Relaxed structures: Fm-3m ZrC(100) on Fm-3m Cs2ZrCl6(100)

5 cells of ZrC(100) on 1 of Cs2ZrCl6(100), with [031] along [011]; the film is strained by −1.9% and −1.9% in the plane and +0.9% along its normal. The learned potential PET-MAD placed the film on the substrate, for up to three pairs of terminations. DFT then relaxed up to 6 Å on each side of the interface, with the rest of the substrate held and the rest of the film rigid, and the same atoms of each slab alone.

The interface (25 C, 24 Cl, 8 Cs and 29 Zr atoms), relaxed in r2SCAN+rVV10:
86
Lattice="7.2954 0 0 0 7.2954 0 0 0 46.08" pbc="T T F"
Cl 3.64 3.64 6.547
Cs 3.635 7.294 6.787
Zr 3.651 3.646 9.042
Cl 1.911 1.891 9.072
Cl 5.386 1.891 9.06
Cl 1.902 5.39 9.066
Cl 5.387 5.397 9.058
Cl 3.653 3.646 11.518
Cs 0.006 3.647 11.646
Cs 3.65 7.293 11.7
Cl 7.293 7.291 11.804
Zr 0 0 14.279
Cl 1.75 1.75 14.279
Cl 5.546 1.75 14.279
Cl 1.75 5.546 14.279
Cl 5.546 5.546 14.279
Cl 0 0 16.754
Cs 3.648 0 16.858
Cs 0 3.648 16.858
Cl 3.648 3.648 16.963
Cl 1.898 1.898 19.438
Cl 5.397 1.898 19.438
Zr 3.648 3.648 19.438
Cl 1.898 5.397 19.438
Cl 5.397 5.397 19.438
Cl 3.645 3.652 21.913
Cs 3.639 0.006 22.04
Cs 7.295 3.663 21.993
Cl 7.291 0.015 22.134
Zr 7.282 0.019 24.594
Cl 1.745 1.751 24.59
Cl 5.537 1.764 24.574
Cl 1.734 5.571 24.593
Cl 5.527 5.579 24.578
Cs 7.273 3.666 26.762
Cl 7.263 0.025 27.131
Zr 7.225 0.042 30.038
C 5.031 0.774 30.123
Zr 2.854 1.502 30.14
C 0.66 2.242 30.099
C 3.576 3.69 30.118
C 6.493 5.137 30.1
Zr 4.299 5.877 30.139
C 2.123 6.606 30.125
Zr 5.761 2.962 30.184
Zr 1.392 4.418 30.186
C 7.224 0.042 32.431
Zr 5.044 0.764 32.444
C 2.844 1.501 32.427
C 5.765 2.959 32.433
C 1.388 4.42 32.433
Zr 6.494 5.162 32.45
C 4.309 5.879 32.428
Zr 2.109 6.616 32.444
Zr 0.658 2.218 32.45
Zr 3.576 3.69 32.463
Zr 7.224 0.042 34.814
C 5.036 0.772 34.814
Zr 2.847 1.501 34.814
C 0.658 2.231 34.814
Zr 5.765 2.96 34.814
C 3.576 3.69 34.814
Zr 1.388 4.42 34.814
C 6.495 5.149 34.814
Zr 4.306 5.879 34.814
C 2.117 6.608 34.814
Zr 5.034 0.773 37.15
Zr 0.657 2.232 37.15
Zr 3.575 3.691 37.15
Zr 6.493 5.15 37.15
Zr 2.116 6.609 37.15
C 7.222 0.041 37.191
C 2.845 1.5 37.191
C 5.763 2.959 37.191
C 1.385 4.418 37.191
C 4.304 5.877 37.191
Zr 7.222 0.041 39.466
C 5.035 0.769 39.548
Zr 2.845 1.501 39.466
C 0.658 2.228 39.548
Zr 5.763 2.96 39.466
C 3.576 3.687 39.548
Zr 1.386 4.419 39.466
C 6.495 5.146 39.548
Zr 4.304 5.878 39.466
C 2.117 6.606 39.548

The strained slab of Fm-3m ZrC(100) alone (25 C and 25 Zr atoms), relaxed in r2SCAN+rVV10:
50
Lattice="7.2954 0 0 0 7.2954 0 0 0 23.04" pbc="T T F"
C 5.032 0.776 6.823
C 0.655 2.235 6.823
C 3.573 3.694 6.823
C 6.491 5.153 6.823
C 2.114 6.612 6.823
Zr 7.221 0.046 6.851
Zr 2.843 1.505 6.851
Zr 5.762 2.964 6.851
Zr 1.384 4.423 6.851
Zr 4.303 5.882 6.851
C 7.221 0.046 9.135
C 2.843 1.505 9.135
C 5.762 2.964 9.135
C 1.384 4.423 9.135
C 4.303 5.882 9.135
Zr 5.032 0.776 9.159
Zr 0.655 2.235 9.159
Zr 3.573 3.694 9.159
Zr 6.491 5.153 9.159
Zr 2.114 6.612 9.159
Zr 7.221 0.046 11.521
C 5.032 0.776 11.521
Zr 2.843 1.505 11.521
C 0.655 2.235 11.521
Zr 5.762 2.965 11.521
C 3.573 3.694 11.521
Zr 1.384 4.424 11.521
C 6.491 5.153 11.521
Zr 4.303 5.883 11.521
C 2.114 6.612 11.521
C 7.218 0.045 13.897
Zr 5.031 0.777 13.856
C 2.841 1.504 13.897
Zr 0.653 2.236 13.856
C 5.759 2.963 13.897
Zr 3.572 3.695 13.856
C 1.382 4.422 13.897
Zr 6.49 5.154 13.856
C 4.3 5.881 13.897
Zr 2.112 6.613 13.856
Zr 7.219 0.046 16.173
Zr 2.841 1.505 16.173
Zr 5.76 2.964 16.173
Zr 1.382 4.423 16.173
Zr 4.3 5.882 16.173
C 5.032 0.773 16.255
C 0.655 2.232 16.255
C 3.573 3.692 16.255
C 6.491 5.151 16.255
C 2.114 6.61 16.255
